Relaxed structures: Fm-3m HoS(100) on F-43m GaAs(100)

2 cells of HoS(100) on 2 of GaAs(100), with [010] along [001]; the film is strained by +3.5% and +3.5% in the plane and −0.8% along its normal. The learned potential PET-MAD placed the film on the substrate, for up to three pairs of terminations. DFT then relaxed up to 6 Å on each side of the interface, with the rest of the substrate held and the rest of the film rigid, and the same atoms of each slab alone.

The interface (16 As, 16 Ga, 10 Ho and 10 S atoms), relaxed in r2SCAN+rVV10:
52
Lattice="3.9949 3.9949 0 -3.9949 3.9949 0 0 0 48" pbc="T T F"
Ga -3.994 3.994 6.925
As -0.006 2.286 7.02
As -0.003 5.702 7.02
Ga 1.994 1.995 8.528
Ga 1.993 5.991 8.527
As -2 3.992 9.975
As 1.999 3.991 9.974
Ga 0 0 11.383
Ga 0 3.995 11.383
As 0 1.998 12.795
As 0 5.992 12.795
Ga -1.998 1.998 14.208
Ga 1.998 1.998 14.208
As -1.998 3.995 15.62
As 1.997 3.995 15.62
Ga 0 0 17.032
Ga 0 3.995 17.032
As 0 1.998 18.445
As 0 5.992 18.445
Ga -1.998 1.998 19.857
Ga 1.998 1.998 19.857
As -1.998 3.995 21.27
As 1.997 3.995 21.27
Ga 0 0.014 22.695
Ga 0 4.011 22.672
As -0.001 2.033 24.1
As -0.001 5.995 24.094
Ga -1.998 2.018 25.521
Ga 1.996 2.018 25.521
As -2.277 4.019 26.97
As 2.274 4.019 26.971
Ga -0.002 4.224 27.678
S -0.003 2.365 29.947
Ho -1.916 4.466 29.863
Ho 1.911 4.466 29.863
S -0.002 6.579 30.039
S -1.998 4.492 32.641
S 1.993 4.492 32.642
Ho -0.003 2.502 32.656
Ho -0.003 6.473 32.677
S -0.003 2.503 35.375
Ho -2 4.501 35.375
Ho 1.995 4.501 35.375
S -0.003 6.498 35.375
Ho 0 2.505 38.138
S -1.999 4.503 38.084
S 1.996 4.503 38.084
Ho 0 6.5 38.138
Ho -1.999 4.502 40.698
Ho 1.996 4.502 40.698
S -0.001 2.506 40.974
S -0.001 6.501 40.974

The strained slab of Fm-3m HoS(100) alone (10 Ho and 10 S atoms), relaxed in r2SCAN+rVV10:
20
Lattice="3.9949 3.9949 0 -3.9949 3.9949 0 0 0 25.6" pbc="T T F"
S 0.004 2.552 7.238
S 0.004 6.547 7.238
Ho -1.994 4.549 7.568
Ho 2.001 4.549 7.568
Ho 0.005 2.551 10.047
Ho 0.005 6.546 10.047
S -1.993 4.549 10.148
S 2.002 4.549 10.148
S 0.005 2.551 12.799
Ho -1.993 4.549 12.799
Ho 2.002 4.548 12.799
S 0.005 6.546 12.799
S -1.991 4.551 15.508
S 2.004 4.551 15.508
Ho 0.008 2.553 15.561
Ho 0.008 6.548 15.561
Ho -1.992 4.55 18.122
Ho 2.003 4.55 18.122
S 0.006 2.554 18.398
S 0.006 6.549 18.398

The interface (16 As, 16 Ga, 10 Ho and 10 S atoms), relaxed in r2SCAN+rVV10:
52
Lattice="3.9949 3.9949 0 -3.9949 3.9949 0 0 0 50.4" pbc="T T F"
As 0.002 5.972 7.038
Ga -1.498 5.989 8.824
Ga 1.494 5.989 8.83
As -1.999 3.994 10.15
As 1.998 3.991 10.151
Ga 0 0.022 11.583
Ga -0.001 3.974 11.582
As 0 1.998 12.998
As 0 5.992 12.998
Ga -1.998 1.998 14.411
Ga 1.998 1.998 14.411
As -1.998 3.995 15.823
As 1.997 3.995 15.823
Ga 0 0 17.235
Ga 0 3.995 17.235
As 0 1.998 18.648
As 0 5.992 18.648
Ga -1.998 1.998 20.06
Ga 1.998 1.998 20.06
As -1.998 3.995 21.473
As 1.997 3.995 21.473
Ga 0 0 22.885
Ga 0 3.995 22.885
As 0.015 2.012 24.292
As -0.018 5.986 24.297
Ga -1.995 2.041 25.678
Ga 1.993 2.02 25.755
As 2.129 4.079 27.124
As -2.159 3.992 27.178
Ga 0.005 3.683 28.144
Ga -0.069 7.712 28.937
As 0.344 2.104 29.856
Ho -1.298 6.49 31.535
Ho -1.118 2.462 32.206
S 0.846 4.583 32.241
S -3.114 4.332 32.349
S -1.08 2.472 34.942
S -1.12 6.48 34.877
Ho -3.087 4.462 34.991
Ho 0.888 4.492 34.963
Ho -1.101 2.474 37.671
S -3.099 4.472 37.671
S 0.896 4.472 37.671
Ho -1.101 6.47 37.671
S -1.1 2.477 40.38
Ho -3.096 4.474 40.434
Ho 0.899 4.474 40.434
S -1.1 6.472 40.38
Ho -1.1 2.476 42.995
Ho -1.1 6.471 42.995
S -3.097 4.475 43.27
S 0.898 4.475 43.27
